Relaxed surfaces of TeGe5Zn4P6 (F-43m)

Miller indices refer to the conventional cell with roughly a = 11.1 Å. A slab's termination, or an adsorbate's site, needn't be the most stable one. Unless it was free, the lattice is the bulk crystal's, which may come from another functional.

A (111) slab (10 Ge, 12 P, 2 Te and 8 Zn atoms), relaxed in r2SCAN with the first 16 atoms held:
32
Lattice="7.8313 0 0 -3.9157 6.7821 0 0 0 24.6867" pbc="T T F"
Ge -1.876 3.438 10.33
Ge 1.876 3.438 10.33
Ge 0 6.688 10.33
Zn 0 0 10.471
P 0 2.266 11.159
Ge 3.916 2.261 11.162
P -1.953 5.649 11.159
P 1.953 5.649 11.159
Zn 0 2.159 13.524
Zn -2.046 5.703 13.524
Zn 2.046 5.703 13.524
Ge 3.916 2.261 13.661
P 1.962 1.133 14.363
P 5.869 1.133 14.363
Te 0 4.521 14.36
P 3.916 4.516 14.363
Te 0 0 6.462
Ge 0 4.521 6.877
Zn 2.006 1.158 7.587
Zn 5.825 1.158 7.587
Zn 3.916 4.466 7.587
P -1.871 3.441 8.009
P 1.871 3.441 8.009
P 0 6.682 8.009
Ge 2.151 1.242 16.759
Ge 5.68 1.242 16.759
Ge 3.916 4.298 16.759
Ge 0 0 16.962
Zn 0 4.521 16.985
P 3.916 0.044 17.698
P 1.996 3.369 17.698
P 5.836 3.369 17.698

A (110) slab (15 Ge, 18 P, 3 Te and 12 Zn atoms), relaxed in r2SCAN:
48
Lattice="7.8313 0 0 0 11.0752 0 0 0 26.1833" pbc="T T F"
P 1.99 8.21 7.25
P 5.842 8.21 7.25
Zn 0 9.39 7.678
Te 0 0.907 7.8
Ge 3.916 9.255 7.795
Ge 0 5.378 8.871
P 3.916 5.523 9.004
P 3.916 -0.001 9.247
Ge 2.031 6.866 9.225
Ge 5.8 6.866 9.225
Zn 1.892 1.203 9.478
Zn 5.939 1.203 9.478
Zn 3.916 4.165 10.913
P 1.919 2.825 11.137
P 5.912 2.825 11.137
Ge 0 4.249 11.123
P 1.959 8.364 11.101
P 5.873 8.364 11.101
Ge 3.916 9.651 11.155
Zn 0 9.604 11.345
P 0 0.134 13.092
Ge 3.916 0.104 13.092
Ge 1.901 1.555 13.092
Ge 5.93 1.555 13.092
P 0 5.55 13.092
Te 3.916 5.557 13.092
Zn 1.84 7.043 13.092
Zn 5.992 7.043 13.092
Zn 0 9.604 14.839
P 1.919 2.825 15.047
P 5.912 2.825 15.047
Ge 3.916 9.651 15.028
Ge 0 4.249 15.06
P 1.959 8.364 15.083
P 5.873 8.364 15.083
Zn 3.916 4.165 15.271
Zn 1.892 1.203 16.705
Zn 5.939 1.203 16.705
P 3.916 -0.001 16.937
Ge 2.031 6.866 16.958
Ge 5.8 6.866 16.958
P 3.916 5.523 17.18
Ge 0 5.378 17.313
Te 0 0.907 18.383
Ge 3.916 9.255 18.388
Zn 0 9.39 18.505
P 1.99 8.21 18.933
P 5.842 8.21 18.933

A (221) slab (30 Ge, 36 P, 6 Te and 24 Zn atoms), relaxed in r2SCAN with the first 36 atoms held:
96
Lattice="7.8313 0 0 0 23.494 0 0 0 25.3267" pbc="T T F"
P 1.962 8.482 10.813
P 5.869 8.482 10.813
P 1.962 20.232 10.822
P 5.869 20.232 10.822
Zn 2.046 1.364 11.258
Zn 5.785 1.364 11.258
Ge 1.876 13.107 11.26
Ge 5.955 13.107 11.26
Te 0 0 11.74
Ge 3.916 11.747 11.74
P 0 11.753 11.738
P 3.916 23.488 11.743
Zn 3.916 4.48 12.14
Ge 0 16.233 12.144
Ge 0 4.541 12.298
Zn 3.916 16.286 12.306
P 1.953 3.265 12.668
P 5.878 3.265 12.668
P 1.953 15.009 12.659
P 5.878 15.009 12.659
Zn 1.87 7.89 13.104
Zn 5.962 7.89 13.104
Ge 2.04 19.633 13.106
Ge 5.792 19.633 13.106
P 0 6.52 13.588
Te 3.916 6.526 13.586
Ge 0 18.273 13.586
P 3.916 18.279 13.584
Zn 0 11.006 13.985
Ge 3.916 22.759 13.99
Ge 3.916 11.067 14.144
Zn 0 22.812 14.152
P 1.962 9.791 14.513
P 5.869 9.791 14.513
P 1.962 21.535 14.505
P 5.869 21.535 14.505
P 2.824 7.887 7.36
P 5.008 7.887 7.36
Te 0 9.965 7.464
Ge 3.916 22.046 7.937
P 0 22.314 7.947
Ge 0 3.417 7.987
P 3.916 9.782 8.035
Zn 1.862 11.538 8.101
Zn 5.969 11.538 8.101
Ge 0 15.016 8.168
Ge 1.931 0.027 8.285
Ge 5.901 0.027 8.285
Te 3.916 17.326 8.369
Zn 3.916 14.807 8.819
P 1.862 2.183 8.948
P 5.969 2.183 8.948
Zn 3.916 3.204 8.856
P 1.904 13.663 8.986
P 5.928 13.663 8.986
Ge 2.09 6.673 9.382
Ge 5.742 6.673 9.382
Ge 0 5.231 9.764
Zn 1.924 18.133 9.797
Zn 5.908 18.133 9.797
P 3.916 5.297 9.857
P 0 16.797 9.873
Zn 0 21.401 10.223
Zn 0 9.792 10.297
Ge 3.916 9.647 10.412
Ge 3.916 21.525 10.402
Ge 1.91 2.648 14.913
Ge 5.921 2.648 14.913
Zn 2.085 14.627 15.121
Zn 5.746 14.627 15.121
P 3.916 13.072 15.428
Ge 3.916 1.221 15.48
P 0 1.37 15.534
Te 0 13.15 15.483
Ge 0 5.913 15.831
Zn 3.916 17.312 15.772
Ge 0 17.612 16.006
Zn 3.916 5.851 16.179
P 1.858 4.479 16.397
P 5.973 4.479 16.397
P 1.946 16.444 16.553
P 5.886 16.444 16.553
Zn 1.792 20.606 16.648
Zn 6.039 20.606 16.648
Ge 2.046 9.003 16.772
Ge 5.786 9.003 16.772
Zn 0 3.21 17.163
Ge 3.916 11.771 17.37
P 3.916 7.794 17.461
P 0 19.441 17.484
Ge 0 7.713 17.6
Zn 0 11.671 17.552
Ge 3.916 0.568 17.955
Te 3.916 21.457 18.148
P 2.057 10.844 18.307
P 5.774 10.844 18.307

A (331) slab (25 Ge, 30 P, 5 Te and 20 Zn atoms), relaxed in r2SCAN with the first 37 atoms held:
80
Lattice="7.8313 0 0 3.9157 17.068 0 0 0 28.6193" pbc="T T F"
P 3.916 1.79 11.332
Te 7.831 1.797 11.33
P 5.869 10.33 11.326
P 9.794 10.33 11.326
Zn 3.916 6.207 12.212
Ge 5.955 14.879 12.27
Ge 9.707 14.879 12.27
Ge 7.831 6.251 12.376
P 1.953 4.942 12.605
P 5.878 4.942 12.605
Ge 3.916 13.475 12.601
P 7.831 13.481 12.599
Ge 3.916 0.823 13.487
Zn 5.962 9.493 13.539
Zn 9.701 9.493 13.539
Zn 7.831 0.858 13.654
Te 3.916 8.085 13.871
P 7.831 8.079 13.873
P 5.878 16.618 13.867
P 9.785 16.618 13.867
Ge 1.876 4.099 14.811
Ge 5.955 4.099 14.811
Zn 7.831 12.496 14.752
Ge 3.916 12.539 14.917
Ge 3.916 2.695 15.142
P 7.831 2.701 15.14
P 5.869 11.23 15.146
P 9.794 11.23 15.146
Ge 7.831 7.111 16.028
Zn 5.785 15.781 16.08
Zn 9.877 15.781 16.08
Zn 3.916 7.146 16.194
P 1.953 5.838 16.408
P 5.878 5.838 16.408
P 3.916 14.367 16.413
Te 7.831 14.373 16.412
Zn 7.831 1.716 17.293
Te 7.831 13.031 7.277
P 5.839 9.237 7.631
P 9.824 9.237 7.631
Zn 7.831 10.471 7.762
Ge 3.916 10.397 7.871
Zn 5.936 13.702 8.842
Zn 9.726 13.702 8.842
P 3.916 12.499 8.861
Ge 3.916 0.149 9.466
Ge 7.831 6.906 9.949
Ge 2.039 8.413 9.878
Ge 5.793 8.413 9.878
P 3.916 7.05 9.997
P 6.021 15.673 10.075
P 9.642 15.673 10.075
Zn 3.916 16.58 10.147
Ge 3.916 11.579 11.06
Zn 7.831 11.586 11.236
Zn 2.101 3.074 11.424
Zn 5.73 3.074 11.424
Ge 7.831 9.233 17.276
Ge 3.916 1.668 17.369
Ge 5.654 10.428 17.401
Ge 10.008 10.428 17.401
P 1.941 0.466 17.699
P 5.891 0.466 17.699
P 3.916 8.916 17.825
Zn 1.915 4.603 18.386
Zn 5.916 4.603 18.386
Ge 3.916 13.377 18.596
Zn 7.831 13.283 18.824
P 3.916 3.489 18.893
P 5.787 12.015 19.063
P 9.875 12.015 19.063
Ge 5.955 16.426 19.844
Ge 9.708 16.426 19.844
Te 7.831 4.638 20.046
P 7.831 15.159 20.304
Ge 3.916 15.061 20.471
Ge 3.916 2.043 20.735
Zn 7.831 2.131 20.805
P 2.001 1.116 21.479
P 5.83 1.116 21.479

A (331) slab (25 Ge, 30 P, 5 Te and 20 Zn atoms), relaxed in r2SCAN with the first 37 atoms held:
80
Lattice="7.8313 0 0 3.9157 17.068 0 0 0 28.6193" pbc="T T F"
P 3.916 1.79 11.332
Te 7.831 1.797 11.33
P 5.869 10.33 11.326
P 9.794 10.33 11.326
Zn 3.916 6.207 12.212
Ge 5.955 14.879 12.27
Ge 9.707 14.879 12.27
Ge 7.831 6.251 12.376
P 1.953 4.942 12.605
P 5.878 4.942 12.605
Ge 3.916 13.475 12.601
P 7.831 13.481 12.599
Ge 3.916 0.823 13.487
Zn 5.962 9.493 13.539
Zn 9.701 9.493 13.539
Zn 7.831 0.858 13.654
Te 3.916 8.085 13.871
P 7.831 8.079 13.873
P 5.878 16.618 13.867
P 9.785 16.618 13.867
Ge 1.876 4.099 14.811
Ge 5.955 4.099 14.811
Zn 7.831 12.496 14.752
Ge 3.916 12.539 14.917
Ge 3.916 2.695 15.142
P 7.831 2.701 15.14
P 5.869 11.23 15.146
P 9.794 11.23 15.146
Ge 7.831 7.111 16.028
Zn 5.785 15.781 16.08
Zn 9.877 15.781 16.08
Zn 3.916 7.146 16.194
P 1.953 5.838 16.408
P 5.878 5.838 16.408
P 3.916 14.367 16.413
Te 7.831 14.373 16.412
Zn 7.831 1.716 17.293
Te 7.831 13.036 7.273
P 5.839 9.239 7.629
P 9.824 9.239 7.629
Zn 7.831 10.475 7.759
Ge 3.916 10.402 7.865
Zn 5.937 13.703 8.84
Zn 9.726 13.703 8.84
P 3.916 12.502 8.858
Ge 3.916 0.149 9.466
Ge 7.831 6.905 9.947
Ge 2.037 8.415 9.875
Ge 5.794 8.415 9.875
P 3.916 7.052 9.998
P 6.021 15.674 10.074
P 9.641 15.674 10.074
Zn 3.916 16.58 10.147
Ge 3.916 11.581 11.058
Zn 7.831 11.583 11.237
Zn 2.101 3.074 11.424
Zn 5.73 3.074 11.424
Ge 3.916 1.669 17.368
Ge 5.681 10.399 17.389
Ge 9.981 10.399 17.389
Ge 7.831 9.119 17.473
P 1.94 0.466 17.697
P 5.891 0.466 17.697
P 3.916 8.922 17.815
Zn 1.915 4.604 18.385
Zn 5.916 4.604 18.385
Ge 3.916 13.373 18.595
Zn 7.831 13.271 18.829
P 3.916 3.489 18.894
P 5.791 12.019 19.029
P 9.872 12.019 19.029
Ge 5.949 16.425 19.841
Ge 9.713 16.425 19.841
Te 7.831 4.64 20.045
P 7.831 15.161 20.289
Ge 3.916 15.054 20.472
Ge 3.916 2.04 20.733
Zn 7.831 2.133 20.803
P 2.001 1.113 21.475
P 5.831 1.113 21.475

A (221) slab (30 Ge, 36 P, 6 Te and 24 Zn atoms), relaxed in r2SCAN with the first 46 atoms held:
96
Lattice="7.8313 0 0 0 23.494 0 0 0 27.7006" pbc="T T F"
P 1.962 11.093 11.341
P 5.869 11.093 11.341
P 1.962 22.843 11.35
P 5.869 22.843 11.35
Zn 2.046 3.974 11.786
Zn 5.785 3.974 11.786
Ge 1.876 15.717 11.788
Ge 5.955 15.717 11.788
Te 0 2.61 12.268
P 3.916 2.604 12.271
P 0 14.363 12.266
Ge 3.916 14.357 12.268
Zn 3.916 7.091 12.668
Ge 0 18.844 12.672
Ge 0 7.151 12.827
Zn 3.916 18.896 12.834
P 1.953 5.875 13.196
P 5.878 5.875 13.196
P 1.953 17.619 13.187
P 5.878 17.619 13.187
Zn 1.87 10.501 13.632
Zn 5.962 10.501 13.632
Ge 2.04 22.243 13.634
Ge 5.792 22.243 13.634
P 0 9.131 14.116
Te 3.916 9.137 14.114
Ge 0 20.884 14.114
P 3.916 20.89 14.112
Ge 3.916 1.876 14.518
Zn 0 13.617 14.513
Zn 0 1.928 14.68
Ge 3.916 13.678 14.672
P 1.962 0.651 15.033
P 5.869 0.651 15.033
P 1.962 12.401 15.041
P 5.869 12.401 15.041
Ge 1.876 5.276 15.479
Ge 5.955 5.276 15.479
Zn 2.046 17.027 15.478
Zn 5.785 17.027 15.478
P 0 3.922 15.958
Ge 3.916 3.916 15.96
Te 0 15.663 15.96
P 3.916 15.657 15.962
Ge 0 8.402 16.364
Zn 3.916 20.143 16.359
Te 0 13.407 7.085
P 1.989 9.641 7.761
P 5.843 9.641 7.761
Zn 0 10.893 7.781
Ge 3.916 10.815 7.869
Zn 1.93 14.229 8.531
Zn 5.902 14.229 8.531
P 3.916 12.999 8.657
Ge 0 17.666 8.755
Te 3.916 19.942 8.967
Zn 3.916 17.408 9.404
P 1.867 16.32 9.549
P 5.964 16.32 9.549
Ge 2.033 9.052 10.082
Ge 5.798 9.052 10.082
Ge 0 7.564 10.36
P 3.916 7.732 10.385
P 0 19.43 10.427
Zn 1.91 20.75 10.356
Zn 5.921 20.75 10.356
Ge 3.916 0.751 10.638
Ge 3.916 12.306 10.935
Zn 0 12.33 11.101
Zn 0 0.37 11.257
Ge 0 20.109 16.437
Zn 3.916 8.382 16.637
P 1.894 7.114 16.939
P 5.938 7.114 16.939
P 1.975 18.949 16.901
P 5.857 18.949 16.901
Zn 1.99 23.156 17.145
Zn 5.841 23.156 17.145
Ge 0 10.645 17.33
Ge 2.163 11.878 17.367
Ge 5.668 11.878 17.367
P 0 22.088 17.759
P 3.916 10.438 17.903
Ge 3.916 14.93 18.243
Zn 0 14.859 18.505
P 2.041 13.645 18.842
P 5.791 13.645 18.842
Te 3.916 23.366 18.776
Ge 1.884 18.094 19.158
Ge 5.947 18.094 19.158
P 0 16.892 19.747
Ge 0 20.856 19.75
Zn 3.916 20.962 19.808
Ge 3.916 16.798 19.934
P 1.917 20.02 20.59
P 5.914 20.02 20.59

A (311) slab (20 Ge, 24 P, 4 Te and 16 Zn atoms), relaxed in r2SCAN with the first 24 atoms held:
64
Lattice="7.8313 0 0 -3.9157 12.9868 0 0 0 27.6172" pbc="T T F"
P 1.962 0.586 11.776
P 5.869 0.586 11.776
Te 0 7.084 11.778
P 3.916 7.081 11.784
Ge -1.876 11.241 12.143
Ge 1.876 11.241 12.143
Zn 0 4.616 12.214
Ge 3.916 4.772 12.283
P 1.962 4.136 13.449
P 5.869 4.136 13.449
P 0 10.628 13.442
Ge 3.916 10.626 13.448
Zn 1.87 1.798 13.809
Zn 5.962 1.798 13.809
Ge 3.916 8.165 13.882
Zn 0 8.317 13.959
P 0 1.178 15.123
Te 3.916 1.181 15.117
P -1.962 7.67 15.115
P 1.962 7.67 15.115
Ge 2.04 5.337 15.482
Ge 5.792 5.337 15.482
Zn 0 11.7 15.553
Ge 3.916 11.856 15.622
Ge -0.066 7.806 7.258
Te 0.305 0.199 7.801
Zn 5.71 0.154 7.934
Zn 3.897 6.728 7.96
Ge 6.012 4.097 8.43
P 1.725 6.544 8.463
P -1.788 6.591 8.465
P -0.307 12.777 8.475
Ge -0.042 10.383 8.845
Zn 3.946 11.063 9.235
Ge 1.812 4.402 9.345
P -0.116 3.494 10.079
Ge 4.042 3.556 10.067
P -1.988 10.058 10.141
P 1.978 10.108 10.086
Ge 3.89 1.01 10.513
Zn 0.03 1.107 10.451
Zn -2.098 7.754 10.517
Zn 2.093 7.813 10.552
P 1.989 11.175 16.631
P 3.952 4.687 16.726
P -1.971 11.212 16.684
Ge -0.097 4.57 16.784
Ge -0.101 2.098 17.242
Zn -2.004 8.902 17.232
Zn 2.122 8.922 17.178
Zn 3.99 2.288 17.457
P 1.873 1.727 18.505
P 0.075 8.938 18.457
P 5.94 1.619 18.669
Ge 1.979 12.238 18.707
Zn 4.504 5.727 18.754
Ge -1.932 12.223 18.809
P -0.84 5.175 18.983
Ge 0.692 6.891 19.223
Te 3.943 8.984 19.2
Zn 1.34 3.782 19.579
P 3.919 11.453 19.867
Ge 0.101 11.029 19.99
P 2.478 5.773 20.055

A (511) slab (25 Ge, 30 P, 5 Te and 20 Zn atoms), relaxed in r2SCAN with the first 28 atoms held:
80
Lattice="7.8313 0 0 -3.9157 20.3464 0 0 0 24.8279" pbc="T T F"
P 1.953 6.401 10.559
P 5.878 6.401 10.559
Ge 0 16.579 10.56
P 3.916 16.58 10.554
Ge 1.876 4.16 11.304
Ge 5.955 4.16 11.304
Ge 0 14.223 11.393
Zn 3.916 14.386 11.443
Te 0 0 11.626
P 3.916 -0.002 11.632
P -1.953 10.178 11.627
P 1.953 10.178 11.627
Zn 2.046 7.929 12.365
Zn 5.785 7.929 12.365
Zn 3.916 17.984 12.461
Ge 0 18.149 12.503
P 0 3.77 12.685
Ge 3.916 3.768 12.692
P -1.953 13.937 12.69
P 1.953 13.937 12.69
Ge -1.876 11.696 13.435
Ge 1.876 11.696 13.435
Ge 3.916 1.413 13.524
Zn 0 1.575 13.575
Te 0 7.536 13.757
P 3.916 7.534 13.763
P -1.953 17.713 13.758
P 1.953 17.713 13.758
Te 2.818 5.304 6.924
Ge 3.933 20.247 7.036
P 0.33 5.018 7.327
P -1.157 15.774 7.312
P 1.147 15.79 7.312
Zn 0.013 19.314 7.746
Ge 0.104 2.727 8.18
Zn -1.721 13.843 8.414
Zn 1.7 13.857 8.414
P -2.115 19.295 8.425
P 2.135 19.327 8.437
Zn 3.848 3.555 8.542
P 4.683 8.882 8.554
Ge -0.951 8.783 8.849
Te 3.9 12.845 9.122
Ge 0.016 6.477 9.216
Zn 3.899 6.706 9.159
Ge -1.982 17.007 9.18
Ge 1.982 17.028 9.184
P 5.874 2.757 9.431
P 1.988 2.611 9.592
P -0.008 12.762 9.554
Zn 5.73 0.518 10.246
Zn 2.104 0.396 10.28
Zn 3.958 10.454 10.254
Ge -0.017 10.559 10.378
Zn -1.936 15.494 14.536
Zn 1.934 15.512 14.522
Zn -0.042 5.164 14.629
Ge 3.958 5.364 14.563
P 1.991 0.879 14.888
P 5.849 0.862 14.871
P 0.011 11.414 14.857
Ge 3.911 11.571 14.906
Ge 3.995 9.136 15.638
Ge -1.981 18.87 15.742
Ge 1.994 18.879 15.737
Zn -0.072 9.138 15.822
P 3.908 15.478 15.755
Zn 2.298 2.785 16.038
Zn 5.62 2.784 15.999
P 2.021 5.025 15.95
P 5.804 5.016 15.975
Zn 1.244 13.041 16.154
Te -0.022 15.774 16.498
Ge 3.593 13.327 16.901
P 0.007 18.309 16.924
P 2.032 8.818 16.966
P 5.78 8.781 17.07
Ge 3.915 17.631 17.079
Ge 2.975 6.824 17.249
Ge 5.447 6.595 17.919

A (310) slab (30 Ge, 36 P, 6 Te and 24 Zn atoms), relaxed in r2SCAN:
96
Lattice="11.0752 0 0 0 17.5114 0 0 0 24.7628" pbc="T T F"
Ge 10.089 7.36 7.163
P 2.317 11.512 7.176
P 7.783 3.509 7.292
Te 0.58 13.342 7.315
P 0.007 5.328 7.848
Zn 4.662 6.692 7.924
Ge 4.751 14.741 7.905
Ge 1.118 9.5 7.966
Ge 2.426 0.648 8.169
Zn 7.484 1.346 8.244
P 6.128 4.89 8.16
Zn 6.684 9.257 8.731
P 8.409 16.731 8.698
P 2.875 7.884 8.822
Ge 3.801 12.426 8.831
Ge 9.614 3.782 8.855
P 8.372 7.79 8.923
P 2.928 16.048 9.058
Zn 10.105 12.498 9.19
Te 5.173 1.463 9.425
Zn 4.5 3.857 9.44
Ge 0.108 1.682 9.531
Zn 1.475 6.059 9.518
Ge 6.783 15.19 9.587
P 5.258 10.677 9.733
P 11.046 10.456 9.849
Zn 1.22 14.656 9.794
Ge 7.13 6.048 9.932
P 8.225 13.31 10.35
Ge 9.578 0.003 10.549
Ge 4.035 8.821 10.631
P 2.722 4.442 10.727
Zn 9.576 8.87 10.685
P 8.339 4.278 10.809
P 2.626 13.017 10.751
Zn 3.885 17.205 10.912
Zn 6.929 11.528 11.278
P 10.943 15.758 11.44
Ge 1.364 2.627 11.5
Zn 6.749 2.603 11.519
Te 0.028 6.981 11.456
Ge 1.394 11.215 11.509
P 5.608 15.762 11.545
Ge 5.473 7.015 11.564
Zn 4.115 14.092 12.239
Ge 9.509 14.059 12.201
P 8.175 0.862 12.284
P 8.214 9.773 12.329
P 2.676 9.489 12.434
P 2.637 0.889 12.479
Zn 9.652 5.171 12.524
Ge 3.971 5.204 12.562
P 0.07 3.5 13.217
Ge 11.011 12.248 13.199
Zn 1.212 16.66 13.244
P 5.406 3.505 13.323
Ge 6.931 8.047 13.254
Te 5.565 12.282 13.307
Ge 6.902 16.635 13.262
Zn 1.391 7.734 13.485
Zn 9.422 2.057 13.851
P 8.163 6.246 14.012
P 8.26 14.821 14.036
P 2.801 14.984 13.954
Zn 4.038 10.393 14.077
Ge 9.572 10.442 14.131
Ge 4.04 1.749 14.213
P 2.687 5.952 14.413
Ge 1.592 13.215 14.831
P 5.509 8.807 14.914
Zn 6.758 4.606 14.969
P 10.796 8.585 15.03
Ge 5.646 0.069 15.231
Ge 1.245 4.072 15.175
Zn 7.012 13.204 15.245
Te 10.71 0.288 15.337
Zn 10.038 15.406 15.323
Zn 4.567 6.765 15.573
P 8.466 3.215 15.705
P 2.834 11.472 15.84
Ge 9.339 6.837 15.932
P 8.412 11.379 15.941
Ge 4.076 15.48 15.908
Zn 1.146 10.005 16.032
P 2.871 2.532 16.065
Zn 1.946 0.405 16.518
Ge 7.964 1.103 16.594
P 0.59 14.373 16.603
Ge 6.656 9.763 16.797
Zn 10.2 12.57 16.839
Ge 10.289 4.521 16.858
P 5.544 13.935 16.915
Te 6.118 5.92 17.448
P 2.245 15.753 17.471
P 7.854 7.75 17.587
Ge 4.551 11.902 17.599

A (210) slab (25 Ge, 30 P, 5 Te and 20 Zn atoms), relaxed in r2SCAN with the first 28 atoms held:
80
Lattice="11.0752 0 0 -5.5376 12.3824 0 0 0 26.5388" pbc="T T F"
P 2.769 4.95 11.392
P 8.306 4.956 11.38
P 0.006 11.144 11.386
P 5.531 11.144 11.386
Zn -1.447 9.37 11.977
Ge 4.095 9.365 11.979
Ge 1.442 3.122 12.083
Zn 6.984 3.123 12.089
P 2.769 1.244 12.627
P 8.306 1.233 12.622
Te 0 7.429 12.624
Ge 5.538 7.429 12.624
Zn -4.091 11.735 13.16
Ge 1.442 11.737 13.166
Zn -1.447 5.488 13.271
Ge 4.095 5.494 13.269
P 0.006 3.715 13.863
P 5.531 3.715 13.863
P -2.769 9.903 13.868
P 2.769 9.909 13.857
Ge 4.095 1.935 14.456
Zn 9.628 1.941 14.454
Zn 1.447 8.076 14.565
Ge 6.98 8.075 14.559
Te 0 0 15.101
Ge 5.538 0 15.101
P -2.769 6.197 15.104
P 2.769 6.186 15.098
Ge 7.458 6.15 7.049
P 2.878 3.488 7.507
P 8.725 4.052 7.473
Ge -0.742 10.436 7.611
Te 4.682 10.897 7.591
Zn 1.135 4.88 7.817
Ge -1.816 7.947 8.199
Zn 7.735 2.135 8.31
Ge 1.992 1.748 8.617
Zn 4.555 8.464 8.71
P 5.666 6.375 8.781
P -2.589 12.04 8.899
P 2.912 12.206 8.889
P -0.079 6.382 8.982
Zn 4.159 4.522 9.406
Ge -1.388 4.485 9.505
Zn -4.28 10.547 9.534
Ge 1.217 10.496 9.484
Te 5.696 2.435 9.876
Ge 0.062 2.433 10.135
P 2.733 8.74 10.145
P -2.901 8.684 10.175
Zn 1.5 6.806 10.676
Ge 6.936 6.791 10.709
Zn 4.133 0.55 10.798
Ge 9.673 0.526 10.844
Ge 1.4 4.403 15.601
Zn 4.052 10.394 15.734
Ge -1.483 10.477 15.712
Zn 6.897 4.423 15.831
P 5.399 8.577 16.245
P 2.792 2.582 16.307
P 8.348 2.508 16.408
P -0.15 8.696 16.354
Ge -1.621 6.953 16.963
Ge 7.102 0.523 17.063
Zn 1.485 0.715 17.078
Zn 3.957 6.709 17.103
P -2.873 11.043 17.511
Ge 0.261 5.377 17.597
Zn 4.59 2.647 17.74
P 2.781 10.922 17.664
Ge -0.895 2.897 17.891
Zn 1.573 8.832 17.931
Ge 6.524 9.375 18.145
Te 6.123 5.464 18.254
Zn -1.206 12.065 18.615
P 2.038 6.649 18.651
P -3.247 7.323 18.717
P 0.057 1.165 18.959
P 5.906 1.249 18.968
Ge 4.543 11.334 19.299

A (531) slab (30 Ge, 36 P, 6 Te and 24 Zn atoms), relaxed in r2SCAN with the first 36 atoms held:
96
Lattice="13.5643 0 0 -2.2607 13.3746 0 0 0 25.408" pbc="T T F"
Zn 10.122 5.099 10.706
Ge 2.355 11.862 10.75
Zn 3.34 5.253 10.79
Zn 9.043 11.794 10.874
P 1.128 4.771 11.482
P 7.91 4.779 11.487
Ge 0 11.464 11.481
P 6.777 11.466 11.478
Ge 7.865 0.135 11.647
Ge 1.083 0.279 11.725
Zn 0.102 6.896 11.684
Ge 6.782 6.83 11.803
P 4.527 6.494 12.421
Te 11.304 6.496 12.417
P 3.394 13.181 12.412
P 10.176 13.189 12.416
Ge 11.398 1.927 12.622
Zn 3.34 8.538 12.578
Zn 4.521 1.859 12.746
Zn 10.122 8.693 12.662
P 2.256 1.53 13.35
Ge 9.043 1.529 13.353
P 1.128 8.218 13.359
P 7.91 8.21 13.354
Ge 1.083 3.574 13.519
Ge 7.865 3.718 13.597
Zn 6.884 10.335 13.556
Ge 0 10.27 13.676
P 12.437 3.246 14.284
P 5.654 3.254 14.288
Te 4.521 9.935 14.289
P 11.309 9.934 14.293
Zn 10.122 11.977 14.45
Ge 4.616 5.366 14.494
Zn 3.34 12.132 14.534
Zn 11.304 5.298 14.618
P 6.549 4.54 7.611
Ge 0.961 4.808 7.713
Zn 8.565 5.49 7.821
P 5.252 11.084 7.764
P -0.672 11.302 7.943
Te 8.828 12.594 8.147
Ge 5.394 6.303 8.438
Ge -0.866 6.435 8.433
Zn 11.317 12.868 8.425
Ge 4.432 13.025 8.445
P 2.121 12.657 8.5
P 3.051 6.255 8.621
Ge 9.237 8.701 8.561
P 10.383 6.467 8.717
Zn 3.229 1.126 9.189
Zn 10.311 1.279 9.326
Zn 2.284 8.329 9.267
P 0.968 1.3 9.612
P 7.964 1.295 9.619
Ge 6.858 8.022 9.603
P -0.004 8.156 9.65
Zn 6.905 3.43 9.794
Ge 0.073 3.486 9.849
Ge -1.261 10.172 9.774
Ge 5.655 10.216 9.839
Te 4.459 2.984 10.391
P 11.351 3.035 10.488
P 10.117 9.737 10.578
P 3.446 9.787 10.587
P 1.119 11.762 15.085
Ge 2.255 4.987 15.237
P 7.898 11.736 15.187
P 8.987 4.958 15.281
Ge 7.942 7.11 15.419
Zn 2.161 0.394 15.499
Ge 1.092 7.22 15.466
Ge 9.068 0.414 15.575
P 6.774 0.113 16.13
P 5.661 6.76 16.082
P -1.157 6.871 16.119
Zn 5.506 2.142 16.429
Zn 12.143 2.355 16.442
Ge 11.277 8.979 16.41
Zn 4.342 8.72 16.601
Ge 7.519 10.255 16.874
Te 11.399 12.683 16.884
Ge 1.995 3.282 17.004
Zn 8.78 3.363 17.033
Ge 1.095 10.458 16.952
P 3.376 1.578 17.228
P 10.158 1.516 17.276
P 2.071 8.375 17.255
Ge 8.989 8.306 17.412
Zn -0.576 5.238 17.549
Ge 3.93 11.716 17.506
Zn 6.111 5.179 17.583
P -1.121 10.579 17.822
P 5.597 10.194 18.096
P 0.046 3.187 18.169
Te 6.786 3.167 18.722
